Relaxed structures: Fm-3m Ag(111) on R-3c CaCO3(10-11)

8 cells of Ag(111) on 2 of CaCO3(10-11), with [1-21] along [1-210]; the film is strained by +0.1% and +0.1% in the plane and +0.1% along its normal. The learned potential PET-MAD placed the film on the substrate, for up to three pairs of terminations. DFT then relaxed up to 6 Å on each side of the interface, with the rest of the substrate held and the rest of the film rigid, and the same atoms of each slab alone.

The slab of R-3c CaCO3(10-11) alone (18 C, 18 Ca and 54 O atoms), relaxed in r2SCAN+rVV10:
90
Lattice="5.0064 0 0 0 11.5553 0 0 0 32" pbc="T T F"
O 2.777 4.423 6.686
O 0.807 1.594 6.998
Ca 0.015 3.711 6.988
O 3.828 0.599 7.162
C 5.005 0.746 7.576
C 2.392 5.277 7.556
O 1.149 5.644 7.562
O 3.205 5.734 8.457
O 0.44 0.129 8.636
Ca 2.389 1.366 8.682
Ca 4.971 7.295 8.729
O 1.853 8.537 8.694
O 4.02 3.015 8.916
O 1.138 3.311 9.483
C 2.484 8.922 9.714
O 3.779 8.967 9.716
C 4.897 3.31 9.8
O 3.183 0.581 10.726
Ca 2.491 4.878 10.708
O 0.688 6.367 10.714
Ca 0.004 10.665 10.693
O 1.867 9.273 10.801
O 4.508 3.661 10.964
C 2.521 0.836 11.797
O 1.236 0.862 11.752
C 0.02 6.605 11.794
O 3.743 6.588 11.766
O 1.858 3.96 12.82
O 4.361 9.738 12.82
O 3.149 1.088 12.886
Ca 0 2.524 12.853
O 0.645 6.866 12.886
Ca 2.503 8.302 12.853
C 2.503 4.24 13.902
O 3.794 4.24 13.902
C 0 10.017 13.902
O 1.291 10.017 13.902
O 0.645 1.613 14.919
O 3.149 7.391 14.919
Ca 2.503 0.177 14.952
O 1.858 4.519 14.985
Ca 0 5.955 14.952
O 4.361 10.297 14.985
C 0 1.893 16.001
O 3.716 1.893 16.001
O 1.212 7.671 16.001
C 2.503 7.671 16.001
O 4.361 5.045 17.018
O 1.858 10.822 17.018
O 0.645 2.173 17.083
Ca 2.503 3.609 17.05
O 3.149 7.95 17.083
Ca 0 9.386 17.05
C 0 5.324 18.1
O 1.291 5.324 18.1
C 2.503 11.102 18.1
O 3.794 11.102 18.1
Ca 0 1.262 19.149
O 3.149 2.698 19.116
Ca 2.503 7.04 19.149
O 0.645 8.476 19.116
O 4.361 5.604 19.182
O 1.858 11.381 19.182
O 1.238 2.971 20.244
C 2.524 2.958 20.209
C 0.021 8.723 20.212
O 3.741 8.697 20.257
O 2.004 5.901 21.038
O 4.369 0.291 21.197
O 3.192 3.199 21.287
Ca 4.998 4.683 21.283
O 0.691 8.98 21.279
Ca 2.51 10.463 21.308
C 2.403 6.258 22.199
O 1.279 0.605 22.284
C 4.988 0.658 22.28
O 3.657 6.25 22.504
O 1.537 6.564 23.09
O 4.358 1.067 23.294
Ca 2.454 2.288 23.278
Ca 4.894 8.188 23.317
O 2.957 9.447 23.361
O 0.71 3.868 23.543
O 3.653 3.94 24.419
C 4.892 4.324 24.427
C 2.508 8.828 24.416
O 1.33 8.976 24.83
Ca 2.522 5.866 25.029
O 3.316 7.977 24.993
O 0.248 5.201 25.288

The strained slab of Fm-3m Ag(111) alone (40 Ag atoms), relaxed in r2SCAN+rVV10:
40
Lattice="5.0064 0 0 0 11.5553 0 0 0 23.04" pbc="T T F"
Ag 0.958 0.536 6.812
Ag 3.46 1.979 6.812
Ag 0.955 3.425 6.815
Ag 3.46 4.87 6.815
Ag 0.957 6.313 6.816
Ag 3.459 7.759 6.812
Ag 0.958 9.203 6.813
Ag 3.463 10.645 6.812
Ag 4.298 0.534 9.175
Ag 1.795 1.979 9.174
Ag 4.298 3.425 9.175
Ag 1.796 4.87 9.174
Ag 4.299 6.312 9.174
Ag 1.798 7.757 9.176
Ag 4.3 9.202 9.174
Ag 1.795 10.647 9.174
Ag 2.628 0.532 11.519
Ag 0.125 1.977 11.519
Ag 2.628 3.421 11.519
Ag 0.125 4.866 11.519
Ag 2.628 6.31 11.519
Ag 0.125 7.755 11.519
Ag 2.628 9.199 11.519
Ag 0.125 10.643 11.519
Ag 0.958 0.529 13.869
Ag 3.461 1.973 13.869
Ag 0.958 3.418 13.869
Ag 3.461 4.862 13.869
Ag 0.958 6.307 13.869
Ag 3.461 7.751 13.869
Ag 0.958 9.195 13.869
Ag 3.461 10.64 13.869
Ag 4.296 0.532 16.228
Ag 1.793 1.976 16.228
Ag 4.296 3.421 16.228
Ag 1.793 4.865 16.228
Ag 4.296 6.309 16.228
Ag 1.793 7.754 16.228
Ag 4.296 9.198 16.228
Ag 1.793 10.643 16.228
